Relaxed structures from a DFT study of these cases, among others:
- a parallel bilayer of SnSe2 on ZrSe2 in AbC AbC stacking; sites lettered from the bottom, anions in capitals, strained to a common lattice
- a parallel bilayer of SnSe2 on ZrSe2 in AbC BcA stacking; sites lettered from the bottom, anions in capitals, strained to a common lattice
- a parallel bilayer of SnSe2 on ZrSe2 midway between AbC AbC and AbC BcA stacking; sites lettered from the bottom, anions in capitals, strained to a common lattice
- a parallel bilayer of SnSe2 on ZrSe2 in AbC CaB stacking; sites lettered from the bottom, anions in capitals, strained to a common lattice
- a parallel bilayer of SnSe2 on ZrSe2 sliding from AbC AbC to AbC BcA stacking; sites lettered from the bottom, anions in capitals, strained to a common lattice
- a parallel bilayer of SnSe2 on ZrSe2 with its upper layer shifted 1/6 of the cell's long diagonal from AbC CaB stacking; sites lettered from the bottom, anions in capitals, strained to a common lattice
- a parallel bilayer of SnSe2 on ZrSe2 with its upper layer shifted 5/12 of the cell's long diagonal from AbC CaB stacking; sites lettered from the bottom, anions in capitals, strained to a common lattice
- a parallel bilayer of SnSe2 on ZrSe2 with its upper layer shifted 7/12 of the cell's long diagonal from AbC CaB stacking; sites lettered from the bottom, anions in capitals, strained to a common lattice

They can include metastable forms, forms that only their symmetry keeps from distorting, and reference structures, such as a clean host or a free molecule. Many lattices were held, and may come from another functional.

A free-standing sheet (2 Se and 1 Zr atoms), relaxed in r2SCAN+rVV10:
3
Lattice="3.294 -1.9018 0 3.294 1.9018 0 0 0 18" pbc="T T F"
Se 0 0 7.437
Zr 2.196 0 9
Se 4.392 0 10.563

A free-standing sheet (2 Se and 1 Sn atoms), relaxed in r2SCAN+rVV10:
3
Lattice="3.294 -1.9018 0 3.294 1.9018 0 0 0 18" pbc="T T F"
Se 0 0 7.416
Sn 2.196 0 9
Se 4.392 0 10.584

A free-standing sheet (4 Se, 1 Sn and 1 Zr atoms), relaxed in r2SCAN+rVV10:
6
Lattice="3.294 -1.9018 0 3.294 1.9018 0 0 0 24" pbc="T T F"
Se 0 0 6.975
Zr 2.196 0 8.538
Se 4.392 0 10.1
Se 4.392 0 13.856
Sn 0 0 15.442
Se 2.196 0 17.027

A free-standing sheet (4 Se, 1 Sn and 1 Zr atoms), relaxed in r2SCAN+rVV10 with the layers' lateral shift held:
6
Lattice="3.294 -1.9018 0 3.294 1.9018 0 0 0 24" pbc="T T F"
Se 0.001 0 7.113
Zr 2.199 0 8.676
Se 4.388 0 10.239
Se 5.503 0 13.717
Sn 1.094 0 15.304
Se 3.286 0 16.889

A free-standing sheet (4 Se, 1 Sn and 1 Zr atoms), relaxed in r2SCAN+rVV10:
6
Lattice="3.294 -1.9018 0 3.294 1.9018 0 0 0 24" pbc="T T F"
Se 0 0 7.304
Zr 2.196 0 8.867
Se 4.392 0 10.432
Se 0 0 13.527
Sn 2.196 0 15.112
Se 4.392 0 16.696

A free-standing sheet (4 Se, 1 Sn and 1 Zr atoms), relaxed in r2SCAN+rVV10 with the layers' lateral shift held:
6
Lattice="3.294 -1.9018 0 3.294 1.9018 0 0 0 24" pbc="T T F"
Se -0.001 0 7.269
Zr 2.194 0 8.832
Se 4.394 0 10.396
Se 0.54 0 13.562
Sn 2.748 0 15.148
Se 4.947 0 16.732

A free-standing sheet (4 Se, 1 Sn and 1 Zr atoms), relaxed in r2SCAN+rVV10 with the layers' lateral shift held:
6
Lattice="3.294 -1.9018 0 3.294 1.9018 0 0 0 24" pbc="T T F"
Se 0 0 7.23
Zr 2.195 0 8.793
Se 4.393 0 10.357
Se 1.091 0 13.6
Sn 3.296 0 15.187
Se 5.495 0 16.771

A free-standing sheet (4 Se, 1 Sn and 1 Zr atoms), relaxed in r2SCAN+rVV10 with the layers' lateral shift held:
6
Lattice="3.294 -1.9018 0 3.294 1.9018 0 0 0 24" pbc="T T F"
Se 0.001 0 7.234
Zr 2.196 0 8.795
Se 4.391 0 10.36
Se 1.646 0 13.598
Sn 3.843 0 15.184
Se 6.04 0 16.767

A free-standing sheet (4 Se, 1 Sn and 1 Zr atoms), relaxed in r2SCAN+rVV10:
6
Lattice="3.294 -1.9018 0 3.294 1.9018 0 0 0 24" pbc="T T F"
Se 0 0 7.253
Zr 2.196 0 8.815
Se 4.392 0 10.38
Se 2.196 0 13.578
Sn 4.392 0 15.164
Se 0 0 16.748

A free-standing sheet (4 Se, 1 Sn and 1 Zr atoms), relaxed in r2SCAN+rVV10 with the layers' lateral shift held:
6
Lattice="3.294 -1.9018 0 3.294 1.9018 0 0 0 24" pbc="T T F"
Se 6.586 0 7.101
Zr 2.195 0 8.663
Se 4.395 0 10.226
Se 3.286 0 13.73
Sn 5.493 0 15.317
Se 1.103 0 16.901

A free-standing sheet (2 Se and 1 Zr atoms), relaxed in rev-vdW-DF2:
3
Lattice="3.2932 -1.9013 0 3.2932 1.9013 0 0 0 18" pbc="T T F"
Se 0 0 7.425
Zr 2.195 0 9
Se 4.391 0 10.575

A free-standing sheet (2 Se and 1 Sn atoms), relaxed in rev-vdW-DF2:
3
Lattice="3.2932 -1.9013 0 3.2932 1.9013 0 0 0 18" pbc="T T F"
Se 0 0 7.384
Sn 2.195 0 9
Se 4.391 0 10.616

A free-standing sheet (4 Se, 1 Sn and 1 Zr atoms), relaxed in rev-vdW-DF2:
6
Lattice="3.2932 -1.9013 0 3.2932 1.9013 0 0 0 24" pbc="T T F"
Se 0 0 6.993
Zr 2.195 0 8.568
Se 4.391 0 10.142
Se 4.391 0 13.772
Sn 0 0 15.393
Se 2.195 0 17.01

A free-standing sheet (4 Se, 1 Sn and 1 Zr atoms), relaxed in rev-vdW-DF2 with the layers' lateral shift held:
6
Lattice="3.2932 -1.9013 0 3.2932 1.9013 0 0 0 24" pbc="T T F"
Se 0.001 0 7.133
Zr 2.199 0 8.708
Se 4.386 0 10.284
Se 5.506 0 13.631
Sn 1.092 0 15.252
Se 3.282 0 16.869

A free-standing sheet (4 Se, 1 Sn and 1 Zr atoms), relaxed in rev-vdW-DF2:
6
Lattice="3.2932 -1.9013 0 3.2932 1.9013 0 0 0 24" pbc="T T F"
Se 0 0 7.321
Zr 2.195 0 8.896
Se 4.391 0 10.476
Se 0 0 13.444
Sn 2.195 0 15.062
Se 4.391 0 16.678

A free-standing sheet (4 Se, 1 Sn and 1 Zr atoms), relaxed in rev-vdW-DF2 with the layers' lateral shift held:
6
Lattice="3.2932 -1.9013 0 3.2932 1.9013 0 0 0 24" pbc="T T F"
Se 0 0 7.289
Zr 2.194 0 8.863
Se 4.393 0 10.442
Se 0.536 0 13.476
Sn 2.749 0 15.096
Se 4.948 0 16.711

A free-standing sheet (4 Se, 1 Sn and 1 Zr atoms), relaxed in rev-vdW-DF2 with the layers' lateral shift held:
6
Lattice="3.2932 -1.9013 0 3.2932 1.9013 0 0 0 24" pbc="T T F"
Se 0.001 0 7.245
Zr 2.194 0 8.82
Se 4.392 0 10.398
Se 1.088 0 13.519
Sn 3.296 0 15.14
Se 5.495 0 16.755

A free-standing sheet (4 Se, 1 Sn and 1 Zr atoms), relaxed in rev-vdW-DF2 with the layers' lateral shift held:
6
Lattice="3.2932 -1.9013 0 3.2932 1.9013 0 0 0 24" pbc="T T F"
Se 0.001 0 7.244
Zr 2.195 0 8.818
Se 4.39 0 10.397
Se 1.644 0 13.52
Sn 3.843 0 15.141
Se 6.039 0 16.756

A free-standing sheet (4 Se, 1 Sn and 1 Zr atoms), relaxed in rev-vdW-DF2:
6
Lattice="3.2932 -1.9013 0 3.2932 1.9013 0 0 0 24" pbc="T T F"
Se 0 0 7.262
Zr 2.195 0 8.835
Se 4.391 0 10.415
Se 2.195 0 13.503
Sn 4.391 0 15.124
Se 0 0 16.739

A free-standing sheet (4 Se, 1 Sn and 1 Zr atoms), relaxed in rev-vdW-DF2 with the layers' lateral shift held:
6
Lattice="3.2932 -1.9013 0 3.2932 1.9013 0 0 0 24" pbc="T T F"
Se 6.584 0 7.116
Zr 2.195 0 8.691
Se 4.394 0 10.267
Se 3.284 0 13.649
Sn 5.492 0 15.27
Se 1.104 0 16.886

A free-standing sheet (2 Se and 1 Zr atoms), relaxed in optB86b-vdW:
3
Lattice="3.2877 -1.8982 0 3.2877 1.8982 0 0 0 18" pbc="T T F"
Se 0 0 7.423
Zr 2.192 0 9
Se 4.384 0 10.577

A free-standing sheet (4 Se, 1 Sn and 1 Zr atoms), relaxed in optB86b-vdW:
6
Lattice="3.2877 -1.8982 0 3.2877 1.8982 0 0 0 24" pbc="T T F"
Se 0 0 6.989
Zr 2.192 0 8.567
Se 4.384 0 10.144
Se 4.384 0 13.776
Sn 0 0 15.397
Se 2.192 0 17.013

A free-standing sheet (4 Se, 1 Sn and 1 Zr atoms), relaxed in optB86b-vdW with the layers' lateral shift held:
6
Lattice="3.2877 -1.8982 0 3.2877 1.8982 0 0 0 24" pbc="T T F"
Se 0.001 0 7.129
Zr 2.195 0 8.707
Se 4.379 0 10.285
Se 5.496 0 13.635
Sn 1.091 0 15.256
Se 3.276 0 16.873

A free-standing sheet (4 Se, 1 Sn and 1 Zr atoms), relaxed in optB86b-vdW:
6
Lattice="3.2877 -1.8982 0 3.2877 1.8982 0 0 0 24" pbc="T T F"
Se 0 0 7.315
Zr 2.192 0 8.892
Se 4.384 0 10.475
Se 0 0 13.45
Sn 2.192 0 15.069
Se 4.384 0 16.685

A free-standing sheet (4 Se, 1 Sn and 1 Zr atoms), relaxed in optB86b-vdW with the layers' lateral shift held:
6
Lattice="3.2877 -1.8982 0 3.2877 1.8982 0 0 0 24" pbc="T T F"
Se -0.001 0 7.283
Zr 2.19 0 8.86
Se 4.386 0 10.441
Se 0.536 0 13.482
Sn 2.744 0 15.102
Se 4.94 0 16.717

A free-standing sheet (4 Se, 1 Sn and 1 Zr atoms), relaxed in optB86b-vdW with the layers' lateral shift held:
6
Lattice="3.2877 -1.8982 0 3.2877 1.8982 0 0 0 24" pbc="T T F"
Se 0.001 0 7.239
Zr 2.19 0 8.816
Se 4.385 0 10.397
Se 1.087 0 13.525
Sn 3.291 0 15.146
Se 5.486 0 16.761

A free-standing sheet (4 Se, 1 Sn and 1 Zr atoms), relaxed in optB86b-vdW with the layers' lateral shift held:
6
Lattice="3.2877 -1.8982 0 3.2877 1.8982 0 0 0 24" pbc="T T F"
Se 0.001 0 7.239
Zr 2.191 0 8.815
Se 4.383 0 10.397
Se 1.642 0 13.526
Sn 3.836 0 15.147
Se 6.029 0 16.762

A free-standing sheet (4 Se, 1 Sn and 1 Zr atoms), relaxed in optB86b-vdW:
6
Lattice="3.2877 -1.8982 0 3.2877 1.8982 0 0 0 24" pbc="T T F"
Se 0 0 7.256
Zr 2.192 0 8.832
Se 4.384 0 10.414
Se 2.192 0 13.509
Sn 4.384 0 15.13
Se 0 0 16.744

A free-standing sheet (4 Se, 1 Sn and 1 Zr atoms), relaxed in optB86b-vdW with the layers' lateral shift held:
6
Lattice="3.2877 -1.8982 0 3.2877 1.8982 0 0 0 24" pbc="T T F"
Se 6.573 0 7.111
Zr 2.191 0 8.689
Se 4.387 0 10.268
Se 3.279 0 13.653
Sn 5.483 0 15.274
Se 1.102 0 16.89

A free-standing sheet (2 Se and 1 Zr atoms), relaxed in LDA:
3
Lattice="3.2393 -1.8702 0 3.2393 1.8702 0 0 0 18" pbc="T T F"
Se 0 0 7.44
Zr 2.16 0 9
Se 4.319 0 10.56

A free-standing sheet (4 Se, 1 Sn and 1 Zr atoms), relaxed in LDA:
6
Lattice="3.2393 -1.8702 0 3.2393 1.8702 0 0 0 24" pbc="T T F"
Se 0 0 7.089
Zr 2.16 0 8.649
Se 4.319 0 10.209
Se 4.319 0 13.72
Sn 0 0 15.319
Se 2.16 0 16.914

A free-standing sheet (4 Se, 1 Sn and 1 Zr atoms), relaxed in LDA with the layers' lateral shift held:
6
Lattice="3.2393 -1.8702 0 3.2393 1.8702 0 0 0 24" pbc="T T F"
Se 0.001 0 7.236
Zr 2.162 0 8.796
Se 4.316 0 10.359
Se 5.415 0 13.571
Sn 1.075 0 15.172
Se 3.228 0 16.766

A free-standing sheet (4 Se, 1 Sn and 1 Zr atoms), relaxed in LDA:
6
Lattice="3.2393 -1.8702 0 3.2393 1.8702 0 0 0 24" pbc="T T F"
Se 0 0 7.438
Zr 2.16 0 8.996
Se 4.319 0 10.566
Se 0 0 13.37
Sn 2.16 0 14.968
Se 4.319 0 16.562

A free-standing sheet (4 Se, 1 Sn and 1 Zr atoms), relaxed in LDA with the layers' lateral shift held:
6
Lattice="3.2393 -1.8702 0 3.2393 1.8702 0 0 0 24" pbc="T T F"
Se 0 0 7.404
Zr 2.158 0 8.963
Se 4.321 0 10.531
Se 0.526 0 13.402
Sn 2.704 0 15.003
Se 4.869 0 16.596

A free-standing sheet (4 Se, 1 Sn and 1 Zr atoms), relaxed in LDA with the layers' lateral shift held:
6
Lattice="3.2393 -1.8702 0 3.2393 1.8702 0 0 0 24" pbc="T T F"
Se 0.001 0 7.358
Zr 2.157 0 8.916
Se 4.32 0 10.484
Se 1.068 0 13.449
Sn 3.243 0 15.05
Se 5.407 0 16.643

A free-standing sheet (4 Se, 1 Sn and 1 Zr atoms), relaxed in LDA with the layers' lateral shift held:
6
Lattice="3.2393 -1.8702 0 3.2393 1.8702 0 0 0 24" pbc="T T F"
Se 0.001 0 7.353
Zr 2.158 0 8.91
Se 4.319 0 10.478
Se 1.616 0 13.455
Sn 3.78 0 15.056
Se 5.942 0 16.649

A free-standing sheet (4 Se, 1 Sn and 1 Zr atoms), relaxed in LDA:
6
Lattice="3.2393 -1.8702 0 3.2393 1.8702 0 0 0 24" pbc="T T F"
Se 0 0 7.369
Zr 2.16 0 8.925
Se 4.319 0 10.495
Se 2.16 0 13.438
Sn 4.319 0 15.04
Se 0 0 16.632

A free-standing sheet (4 Se, 1 Sn and 1 Zr atoms), relaxed in LDA with the layers' lateral shift held:
6
Lattice="3.2393 -1.8702 0 3.2393 1.8702 0 0 0 24" pbc="T T F"
Se 6.477 0 7.215
Zr 2.16 0 8.774
Se 4.32 0 10.337
Se 3.233 0 13.593
Sn 5.401 0 15.194
Se 1.084 0 16.788

A free-standing sheet (4 Se, 1 Sn and 1 Zr atoms), relaxed in r2SCAN+rVV10 with the layers' lateral shift held:
6
Lattice="3.294 -1.9018 0 3.294 1.9018 0 0 0 24" pbc="T T F"
Se 3.294 1.9 7.18
Zr 2.195 -0.002 8.742
Se 4.393 0.004 10.306
Se 1.093 0.464 13.65
Sn 3.296 0.479 15.237
Se 5.493 0.483 16.821
